Relaxed crystal structures

CaScZrN3 (P3m1), relaxed in r2SCAN:
{"group": "P3m1", "cell": {"a": 3.275, "c": 8.213}, "sites": [["Ca", "1a", 0, 0, 0], ["N", "1b", "1/3", "2/3", 0.2036], ["Zr", "1c", "2/3", "1/3", 0.3457], ["N", "1a", 0, 0, 0.4978], ["Sc", "1b", "1/3", "2/3", 0.6788], ["N", "1c", "2/3", "1/3", 0.8115]]}

CaSc2ZrN4 (I4/mmm), relaxed in r2SCAN:
{"group": "I4/mmm", "cell": {"a": 4.604, "c": 9.265}, "sites": [["Ca", "2a", 0, 0, 0], ["Zr", "2b", 0, 0, 0.5], ["Sc", "4d", 0, 0.5, 0.25], ["N", "4c", 0, 0.5, 0], ["N", "4e", 0, 0, 0.2646]]}
